Relaxed structures from a DFT study of Cl on S's site in free-standing monolayer WS2 (2H) under 2% biaxial tension

They can include metastable forms and reference structures, such as a clean host or a free molecule. Learned potentials proposed many of the starting structures, and made any amorphous part.

A slab (ClS71W36, charge -2, net moment 1 μB), relaxed in r2SCAN+rVV10:
108
Lattice="19.4003 0 0 -9.7001 16.8011 0 0 0 19" pbc="T T F"
S -0.001 1.867 7.472
S 3.24 1.876 7.473
S 6.472 1.865 7.517
S 9.706 1.864 7.536
S 12.952 1.865 7.55
S 1.616 4.695 7.488
S 4.855 4.669 7.516
S 8.09 4.664 7.532
S 11.325 4.66 7.549
S -3.223 7.452 7.55
S -0.008 7.451 7.541
S 3.231 7.475 7.523
S 6.468 7.468 7.528
S 9.706 7.463 7.537
S 12.944 7.463 7.549
S -4.845 10.263 7.536
S -1.616 10.262 7.54
S 1.613 10.267 7.531
S 4.848 10.268 7.529
S 8.083 10.265 7.529
S 11.322 10.263 7.532
S -6.463 13.064 7.518
S -3.232 13.066 7.528
S 0 13.067 7.532
S 3.232 13.071 7.531
S 6.459 13.065 7.523
S 9.701 13.062 7.517
S -8.089 15.857 7.474
S -4.854 15.87 7.512
S -1.615 15.867 7.528
S 1.621 15.869 7.54
S 4.86 15.882 7.541
S 8.059 15.853 7.488
S 16.27 1.918 7.649
S -1.61 4.552 7.649
S 14.559 4.662 7.559
W 3.207 0.015 9.029
W 19.368 0.008 8.966
W 1.595 2.823 8.965
W 4.842 2.795 9.044
W -8.083 14.009 9.044
W 6.459 0 9.059
W 8.08 2.794 9.07
W 11.319 2.787 9.085
W 14.533 2.816 9.11
W 0.025 5.588 9.088
W 3.232 5.6 9.051
W 6.466 5.598 9.064
W 9.701 5.597 9.078
W 12.941 5.596 9.092
W 16.144 5.606 9.11
W -4.838 8.404 9.085
W -1.612 8.397 9.085
W 1.614 8.399 9.071
W 4.848 8.401 9.068
W 8.084 8.4 9.071
W 11.319 8.401 9.078
W -6.464 11.207 9.07
W -3.233 11.205 9.075
W 0 11.203 9.075
W 3.232 11.201 9.071
W 6.465 11.202 9.068
W 9.702 11.202 9.064
W -4.854 14.007 9.059
W -1.619 14.002 9.07
W 1.615 13.999 9.075
W 4.849 14.004 9.071
W 8.083 14.002 9.052
W -0.004 16.798 9.075
W 3.239 16.798 9.085
W 6.49 16.785 9.088
W -1.403 2.677 9.258
S 3.159 1.88 10.557
S 6.445 1.863 10.601
S 9.691 1.861 10.618
S 12.926 1.854 10.638
S 1.623 4.626 10.595
S 4.842 4.655 10.592
S 8.076 4.662 10.611
S 11.312 4.661 10.623
S 14.546 4.669 10.649
S -3.226 7.479 10.638
S 0.01 7.46 10.622
S 3.231 7.458 10.606
S 6.464 7.463 10.608
S 9.699 7.468 10.616
S 12.936 7.474 10.623
S -4.85 10.277 10.618
S -1.615 10.273 10.617
S 1.618 10.266 10.612
S 4.85 10.267 10.609
S 8.085 10.271 10.608
S 11.317 10.275 10.611
S -6.475 13.087 10.602
S -3.241 13.078 10.609
S -0.004 13.069 10.615
S 3.235 13.067 10.612
S 6.473 13.073 10.606
S 9.706 13.08 10.592
S -8.132 15.925 10.557
S -4.881 15.885 10.584
S -1.63 15.869 10.609
S 1.613 15.863 10.617
S 4.861 15.862 10.622
S 8.122 15.882 10.597
S 16.161 1.851 10.651
S -1.606 4.68 10.651
Cl -0.341 2.062 11.528

A slab (ClS71W36, charge -2, net moment 3 μB), relaxed in r2SCAN+rVV10:
108
Lattice="19.4003 0 0 -9.7001 16.8011 0 0 0 19" pbc="T T F"
S 16.114 1.844 7.8
S 12.911 1.86 7.837
S -1.625 4.722 7.8
S 11.305 4.668 7.844
S 14.536 4.674 7.832
S -3.24 7.488 7.837
S 12.925 7.474 7.844
S 3.224 1.876 7.892
S 6.462 1.866 7.864
S 9.692 1.864 7.851
S 1.628 4.637 7.892
S 4.846 4.667 7.876
S 8.076 4.668 7.859
S 0.008 7.463 7.862
S 3.232 7.459 7.873
S 6.462 7.467 7.867
S 9.693 7.47 7.856
S -4.853 10.273 7.851
S -1.615 10.27 7.853
S 1.619 10.265 7.864
S 4.849 10.266 7.868
S 8.079 10.269 7.867
S 11.31 10.271 7.859
S -6.47 13.069 7.864
S -3.235 13.069 7.857
S 0.001 13.065 7.857
S 3.236 13.064 7.864
S 6.472 13.07 7.873
S 9.697 13.069 7.876
S -8.097 15.869 7.892
S -4.86 15.872 7.871
S -1.621 15.866 7.857
S 1.614 15.862 7.853
S 4.856 15.861 7.862
S 8.113 15.87 7.891
S -0.007 1.869 7.972
W 17.671 2.864 9.287
W 3.232 -0.001 9.423
W 9.699 -0.002 9.39
W 12.929 0.001 9.386
W 16.169 0.01 9.395
W 4.86 2.8 9.414
W 8.084 2.799 9.394
W 11.311 2.8 9.382
W 14.53 2.796 9.363
W -3.241 5.618 9.363
W -0.009 5.591 9.395
W 3.235 5.599 9.42
W 6.466 5.602 9.404
W 9.698 5.601 9.39
W 12.925 5.604 9.375
W -1.621 8.402 9.386
W 1.615 8.401 9.403
W 4.849 8.401 9.406
W 8.081 8.4 9.4
W 11.314 8.4 9.39
W 14.546 8.403 9.382
W -6.467 11.198 9.394
W -3.234 11.2 9.39
W -0.001 11.2 9.395
W 3.232 11.2 9.403
W 6.464 11.199 9.406
W 9.698 11.198 9.405
W -4.848 13.998 9.399
W -1.616 13.999 9.393
W 1.616 14 9.395
W 4.848 14 9.403
W 8.084 13.998 9.42
W 11.321 13.989 9.414
W -3.232 16.799 9.399
W 1.649 2.799 9.458
W 9.716 16.77 9.458
S 6.483 1.862 10.939
S 9.704 1.866 10.926
S 12.93 1.87 10.917
S 16.166 1.889 10.904
S -1.638 4.655 10.904
S 8.089 4.666 10.933
S 11.318 4.667 10.919
S 14.545 4.669 10.898
S -3.24 7.467 10.917
S -0.011 7.463 10.927
S 3.231 7.474 10.945
S 6.468 7.468 10.94
S 9.702 7.464 10.93
S 12.933 7.464 10.919
S -4.849 10.262 10.926
S -1.62 10.264 10.927
S 1.611 10.268 10.937
S 4.847 10.268 10.942
S 8.082 10.263 10.94
S 11.319 10.261 10.933
S -6.456 13.053 10.939
S -3.23 13.062 10.93
S -0.001 13.067 10.931
S 3.229 13.07 10.937
S 6.459 13.064 10.945
S -4.84 15.86 10.942
S -1.612 15.865 10.93
S 1.617 15.87 10.927
S 4.848 15.877 10.927
S 3.279 1.862 10.966
S 1.61 4.683 10.958
S 4.859 4.67 10.95
S 9.701 13.056 10.95
S -8.058 15.828 10.966
S 8.065 15.862 10.958
Cl 0.179 1.761 11.2

A slab (ClS71W36, charge +1), relaxed in HSE06:
108
Lattice="19.3326 0 0 -9.6663 16.7425 0 0 0 19" pbc="T T F"
S 3.216 1.876 7.932
S 6.442 1.863 7.923
S 9.665 1.861 7.92
S 12.887 1.863 7.923
S 16.113 1.876 7.932
S -1.625 4.637 7.932
S 1.622 4.637 7.932
S 4.835 4.651 7.928
S 8.055 4.651 7.921
S 11.275 4.652 7.921
S 14.496 4.651 7.928
S -3.226 7.438 7.923
S -0.002 7.427 7.926
S 3.223 7.437 7.923
S 6.445 7.44 7.921
S 9.665 7.44 7.921
S 12.885 7.44 7.921
S -4.836 10.229 7.92
S -1.613 10.227 7.918
S 1.61 10.227 7.918
S 4.833 10.229 7.92
S 8.055 10.229 7.921
S 11.275 10.229 7.921
S -6.449 13.02 7.923
S -3.227 13.022 7.918
S -0.002 13.021 7.917
S 3.224 13.022 7.918
S 6.446 13.02 7.923
S 9.665 13.018 7.928
S -8.073 15.807 7.932
S -4.846 15.817 7.926
S -1.615 15.814 7.918
S 1.612 15.814 7.918
S 4.842 15.817 7.926
S 8.07 15.807 7.932
S -0.002 1.859 7.99
W 3.208 0.006 9.467
W 6.441 0.002 9.459
W 9.664 0 9.456
W 12.888 0.002 9.458
W 16.12 0.005 9.467
W 1.637 2.805 9.48
W 4.838 2.792 9.469
W 8.055 2.792 9.459
W 11.274 2.791 9.459
W 14.491 2.792 9.469
W 17.692 2.805 9.481
W -0.001 5.566 9.467
W 3.226 5.584 9.469
W 6.447 5.582 9.462
W 9.665 5.581 9.459
W 12.883 5.582 9.462
W 16.104 5.584 9.469
W -1.614 8.368 9.459
W 1.611 8.367 9.459
W 4.834 8.37 9.459
W 8.054 8.37 9.459
W 11.275 8.37 9.459
W 14.496 8.37 9.459
W -3.224 11.16 9.456
W -0.002 11.159 9.454
W 3.221 11.16 9.456
W 6.444 11.158 9.459
W 9.665 11.156 9.462
W 12.886 11.158 9.459
W 8.053 13.944 9.469
W 11.277 13.944 9.469
W -4.838 13.951 9.459
W -1.614 13.952 9.454
W 1.611 13.952 9.454
W 4.834 13.951 9.458
W 9.664 16.709 9.481
S 3.239 1.861 11.011
S 6.451 1.858 11
S 9.665 1.858 10.995
S 12.878 1.858 11
S 16.09 1.86 11.011
S -1.623 4.665 11.011
S 1.62 4.664 11.011
S 4.842 4.655 11.005
S 8.057 4.65 10.998
S 11.273 4.65 10.998
S 14.488 4.655 11.005
S -3.227 7.448 11
S -0.001 7.437 10.996
S 3.224 7.448 11
S 6.445 7.443 10.998
S 9.665 7.44 10.997
S 12.885 7.443 10.999
S -4.834 10.231 10.995
S -1.612 10.231 10.993
S 1.609 10.231 10.993
S 4.831 10.231 10.995
S 8.053 10.227 10.998
S 11.277 10.227 10.999
S -6.44 13.014 11
S -3.223 13.021 10.993
S -0.002 13.021 10.991
S 3.22 13.021 10.993
S 6.437 13.014 11
S 9.665 13.009 11.005
S -8.049 15.795 11.011
S -4.837 15.813 10.996
S -1.613 15.811 10.993
S 1.609 15.811 10.993
S 4.833 15.812 10.996
S 8.045 15.795 11.011
Cl -0.001 1.859 11.083

A slab (ClS71W36, charge +1), relaxed in rev-vdW-DF2:
108
Lattice="19.4202 0 0 -9.7101 16.8184 0 0 0 19" pbc="T T F"
S 3.233 1.885 7.914
S 6.473 1.873 7.907
S 9.71 1.871 7.905
S 12.948 1.873 7.909
S 16.187 1.885 7.916
S -1.631 4.661 7.915
S 1.63 4.661 7.915
S 4.859 4.674 7.912
S 8.093 4.674 7.906
S 11.328 4.674 7.906
S 14.561 4.674 7.913
S -3.24 7.472 7.908
S 0 7.463 7.911
S 3.24 7.472 7.908
S 6.476 7.475 7.906
S 9.71 7.475 7.906
S 12.944 7.474 7.906
S -4.857 10.276 7.904
S -1.619 10.274 7.903
S 1.62 10.275 7.904
S 4.857 10.277 7.905
S 8.093 10.276 7.906
S 11.327 10.276 7.906
S -6.478 13.079 7.907
S -3.24 13.082 7.903
S 0 13.081 7.903
S 3.241 13.082 7.905
S 6.478 13.08 7.909
S 9.71 13.076 7.912
S -8.108 15.879 7.915
S -4.866 15.89 7.909
S -1.621 15.887 7.903
S 1.622 15.887 7.905
S 4.865 15.89 7.912
S 8.108 15.879 7.916
S -0.001 1.869 7.972
W 3.224 0.007 9.466
W 6.471 0.003 9.459
W 9.71 0.001 9.458
W 12.949 0.003 9.461
W 16.196 0.007 9.468
W 1.645 2.819 9.478
W 4.862 2.807 9.47
W 8.093 2.806 9.461
W 11.327 2.806 9.461
W 14.559 2.807 9.471
W 17.775 2.819 9.479
W 0 5.592 9.467
W 3.243 5.61 9.47
W 6.478 5.609 9.464
W 9.71 5.607 9.461
W 12.942 5.609 9.464
W 16.176 5.611 9.471
W -1.62 8.406 9.46
W 1.62 8.406 9.46
W 4.858 8.409 9.461
W 8.093 8.408 9.461
W 11.327 8.408 9.461
W 14.562 8.409 9.46
W -3.238 11.212 9.457
W 0 11.211 9.456
W 3.238 11.212 9.458
W 6.475 11.209 9.461
W 9.71 11.207 9.464
W 12.945 11.209 9.46
W -4.859 14.015 9.459
W -1.62 14.016 9.456
W 1.62 14.016 9.457
W 4.859 14.015 9.461
W 8.092 14.008 9.471
W 11.328 14.008 9.47
W 9.71 16.788 9.48
S 3.254 1.871 11.026
S 6.481 1.868 11.017
S 9.71 1.868 11.014
S 12.938 1.869 11.019
S 16.167 1.871 11.028
S -1.629 4.686 11.027
S 1.628 4.685 11.027
S 4.866 4.678 11.023
S 8.095 4.673 11.017
S 11.325 4.673 11.017
S 14.555 4.678 11.023
S -3.241 7.483 11.018
S 0 7.471 11.014
S 3.241 7.482 11.018
S 6.476 7.477 11.017
S 9.71 7.475 11.016
S 12.944 7.478 11.017
S -4.855 10.278 11.013
S -1.618 10.278 11.011
S 1.618 10.278 11.012
S 4.855 10.278 11.014
S 8.091 10.274 11.017
S 11.329 10.274 11.016
S -6.469 13.074 11.017
S -3.237 13.081 11.01
S 0 13.081 11.009
S 3.237 13.081 11.012
S 6.469 13.074 11.019
S 9.711 13.069 11.023
S -8.084 15.868 11.026
S -4.859 15.886 11.012
S -1.619 15.884 11.011
S 1.618 15.884 11.012
S 4.859 15.886 11.015
S 8.086 15.868 11.028
Cl -0.001 1.869 11.097

A slab (ClS71W36, net moment 1 μB), relaxed in rev-vdW-DF2:
108
Lattice="19.4202 0 0 -9.7101 16.8184 0 0 0 19" pbc="T T F"
S 3.239 1.882 7.916
S 6.474 1.872 7.911
S 9.71 1.87 7.906
S 12.947 1.872 7.911
S 16.182 1.881 7.916
S -1.63 4.668 7.916
S 1.63 4.667 7.916
S 4.86 4.674 7.915
S 8.093 4.674 7.908
S 11.327 4.674 7.908
S 14.561 4.674 7.915
S -3.24 7.473 7.911
S 0 7.466 7.913
S 3.24 7.473 7.911
S 6.476 7.475 7.907
S 9.71 7.475 7.907
S 12.945 7.475 7.908
S -4.856 10.278 7.906
S -1.619 10.276 7.905
S 1.619 10.276 7.905
S 4.857 10.277 7.906
S 8.093 10.277 7.908
S 11.327 10.276 7.908
S -6.476 13.08 7.911
S -3.239 13.082 7.906
S 0 13.081 7.904
S 3.239 13.082 7.906
S 6.477 13.08 7.912
S 9.71 13.077 7.916
S -8.102 15.877 7.917
S -4.863 15.889 7.914
S -1.62 15.886 7.906
S 1.62 15.886 7.906
S 4.863 15.889 7.914
S 8.103 15.876 7.917
S 0.001 1.868 7.982
W 3.227 0.005 9.468
W 6.474 0.001 9.46
W 9.71 0.001 9.458
W 12.947 0.001 9.46
W 16.193 0.004 9.468
W 1.659 2.827 9.475
W 4.862 2.806 9.47
W 8.095 2.806 9.46
W 11.325 2.805 9.46
W 14.559 2.806 9.47
W 17.762 2.826 9.474
W 0.001 5.596 9.467
W 3.244 5.609 9.47
W 6.479 5.609 9.462
W 9.71 5.608 9.46
W 12.942 5.609 9.462
W 16.177 5.609 9.47
W -1.618 8.409 9.459
W 1.618 8.409 9.459
W 4.859 8.411 9.46
W 8.093 8.409 9.46
W 11.328 8.409 9.46
W 14.561 8.411 9.46
W -3.237 11.212 9.457
W 0 11.212 9.456
W 3.238 11.212 9.457
W 6.475 11.208 9.46
W 9.71 11.207 9.463
W 12.946 11.209 9.46
W -4.855 14.015 9.46
W -1.619 14.016 9.456
W 1.619 14.016 9.456
W 4.855 14.015 9.46
W 8.092 14.008 9.471
W 11.329 14.008 9.471
W 9.711 16.772 9.477
S 3.256 1.87 11.025
S 6.483 1.868 11.014
S 9.71 1.868 11.011
S 12.938 1.868 11.014
S 16.165 1.87 11.024
S -1.629 4.688 11.024
S 1.629 4.688 11.024
S 4.866 4.678 11.019
S 8.096 4.673 11.013
S 11.325 4.673 11.013
S 14.555 4.678 11.019
S -3.24 7.483 11.013
S 0 7.474 11.01
S 3.241 7.484 11.013
S 6.476 7.477 11.013
S 9.711 7.475 11.013
S 12.945 7.478 11.013
S -4.854 10.278 11.011
S -1.618 10.279 11.009
S 1.618 10.279 11.009
S 4.855 10.278 11.011
S 8.091 10.274 11.014
S 11.33 10.274 11.014
S -6.467 13.074 11.015
S -3.235 13.081 11.009
S 0 13.081 11.007
S 3.236 13.081 11.01
S 6.468 13.074 11.015
S 9.711 13.068 11.02
S -8.083 15.867 11.027
S -4.856 15.885 11.011
S -1.617 15.883 11.009
S 1.618 15.883 11.009
S 4.856 15.885 11.011
S 8.083 15.867 11.027
Cl 0.002 1.867 11.096
